Relaxed structures: P63/mmc Cr2AlC(0001) on P-6m2 WN(0001)

1 cell of Cr2AlC(0001) on 1 of WN(0001), with [2-1-10] along [11-20]; the film is strained by +0.7% and +0.7% in the plane and −0.7% along its normal. The learned potential PET-MAD placed the film on the substrate, for up to three pairs of terminations. DFT then relaxed up to 6 Å on each side of the interface, with the rest of the substrate held and the rest of the film rigid, and the same atoms of each slab alone.

The strained slab of P63/mmc Cr2AlC(0001) alone (2 Al, 2 C and 4 Cr atoms), relaxed in r2SCAN+rVV10:
8
Lattice="2.8449 0 0 -1.4224 2.4637 0 0 0 24" pbc="T T F"
Cr -0.002 1.63 6.72
C 1.419 0.81 7.716
Cr 1.421 2.452 8.803
Al -0.004 1.629 10.896
Cr 1.42 2.446 12.99
C 1.419 0.805 14.064
Cr -0.003 1.625 15.113
Al 1.415 2.45 17.28
